Relaxed structures: GaAs0.3125Sb0.6875/AlAs on In0.24Ga0.76As(001)

Each layer is strained to the substrate's lattice, and an alloy is one quasirandom cell.

Bulk GaAs0.3125Sb0.6875, strained in its (001) plane (5 As, 16 Ga and 11 Sb atoms), relaxed in r2SCAN+rVV10:
32
Lattice="8.1388 0 0 0 8.1388 0 0 0 12.3015" pbc="T T T"
Ga 4.071 4.067 0.81
Ga 8.137 4.083 0.785
Ga 3.954 0.001 0.886
Ga 0.108 8.123 0.864
Sb 2.019 4.081 2.373
Sb 6.12 4.089 2.382
As 2.015 8.115 2.395
Sb 6.116 8.123 2.386
Ga 1.953 1.945 3.841
Ga 2.029 6.178 3.924
Ga 6.209 2.049 3.951
Ga 6.104 6.093 4.029
As 0.046 2.04 5.379
Sb 4.046 2.038 5.381
As 0.031 6.104 5.381
As 4.035 6.096 5.383
Ga 0.009 0.001 6.753
Ga 0.09 4.076 6.823
Ga 4.07 8.042 6.834
Ga 3.968 4.158 6.901
As 2.013 4.09 8.368
Sb 6.114 4.087 8.396
Sb 2.02 8.129 8.381
Sb 6.127 8.125 8.377
Ga 2.034 2.136 9.857
Ga 2.019 6.011 9.879
Ga 6.1 2.017 9.976
Ga 6.116 6.125 10
Sb 0.036 2.026 11.53
Sb 4.028 2.027 11.532
Sb 0.039 6.113 11.532
Sb 4.028 6.112 11.534

Bulk AlAs, strained in its (001) plane (AlAs), relaxed in r2SCAN+rVV10:
{"group": "I-4m2", "cell": {"a": 4.069, "c": 5.577}, "sites": [["Al", "2a", 0, 0, 0], ["As", "2d", 0, 0.5, 0.75]]}

A superlattice of the two layers (24 Al, 33 As, 24 Ga and 15 Sb atoms), relaxed in r2SCAN:
96
Lattice="8.1388 0 0 0 8.1388 0 0 0 35.2032" pbc="T T T"
Ga 0.002 4.097 0.72
Ga 4.067 4.066 0.765
Ga 0.068 8.11 0.845
Ga 3.992 8.138 0.881
Sb 2.013 4.082 2.336
Sb 6.126 4.093 2.345
As 2.011 8.111 2.354
Sb 6.118 8.119 2.414
Ga 1.951 1.943 3.811
Ga 6.214 2.067 3.941
Ga 2.028 6.177 3.898
Ga 6.103 6.076 4.026
As 0.052 2.043 5.371
Sb 4.042 2.04 5.367
As 0.035 6.098 5.376
As 4.028 6.09 5.378
Ga 0.013 0.001 6.75
Ga 0.089 4.075 6.83
Ga 4.068 8.043 6.829
Ga 3.965 4.153 6.903
As 2.013 4.089 8.377
Sb 6.112 4.085 8.409
Sb 2.021 8.13 8.39
Sb 6.126 8.123 8.381
Ga 2.033 2.14 9.875
Ga 2.022 6.009 9.893
Ga 6.099 2.012 9.994
Ga 6.114 6.127 10.02
Sb 0.037 2.029 11.557
Sb 4.025 2.032 11.559
Sb 0.043 6.108 11.552
Sb 4.026 6.107 11.563
Ga 8.13 4.085 13.128
Ga 3.941 0.002 13.213
Ga 4.076 4.067 13.158
Ga 0.119 8.119 13.189
Sb 2.016 4.081 14.725
Sb 6.122 4.09 14.746
As 2.012 8.115 14.745
Sb 6.116 8.124 14.688
Ga 1.946 1.945 16.206
Ga 6.211 2.019 16.286
Ga 2.029 6.179 16.289
Ga 6.104 6.129 16.364
As 0.029 2.013 17.75
Sb 4.057 2.016 17.732
As 0.016 6.126 17.746
As 4.05 6.13 17.748
Al 0.021 4.077 19.135
Al 4.051 4.169 19.22
Al 0.004 8.133 19.175
Al 4.069 8.046 19.265
As 2.014 4.089 20.603
As 6.127 4.088 20.567
As 2.013 8.122 20.619
As 6.129 8.121 20.611
Al 2.034 2.039 21.992
Al 6.107 2.044 21.978
Al 2.012 6.102 22.027
Al 6.13 6.095 22.012
As 4.074 2.038 23.386
As 8.136 2.039 23.394
As 4.074 6.101 23.393
As 8.136 6.101 23.437
Al 4.072 0.001 24.794
Al 8.137 0.009 24.809
Al 0 4.061 24.813
Al 4.071 4.069 24.797
As 2.039 0.003 26.204
As 6.101 0.003 26.204
As 2.039 4.067 26.202
As 6.101 4.067 26.203
Al 2.037 2.038 27.607
Al 6.103 2.036 27.604
Al 2.036 6.101 27.603
Al 6.104 6.103 27.601
As 4.072 2.04 29.003
As 8.137 2.04 29.004
As 4.072 6.099 29.004
As 8.137 6.099 29.004
Al 0 0 30.396
Al 4.07 0.003 30.391
Al 4.076 4.066 30.414
Al 8.132 4.069 30.418
As 2.039 0.004 31.786
As 6.1 0.004 31.789
As 2.038 4.065 31.805
As 6.101 4.065 31.839
Al 2.034 2.026 33.2
Al 6.103 2.007 33.226
Al 2.047 6.112 33.182
Al 6.093 6.13 33.209
As 0.012 2.004 34.609
As 4.054 2.004 34.614
As 0.014 6.136 34.559
As 4.056 6.131 34.612
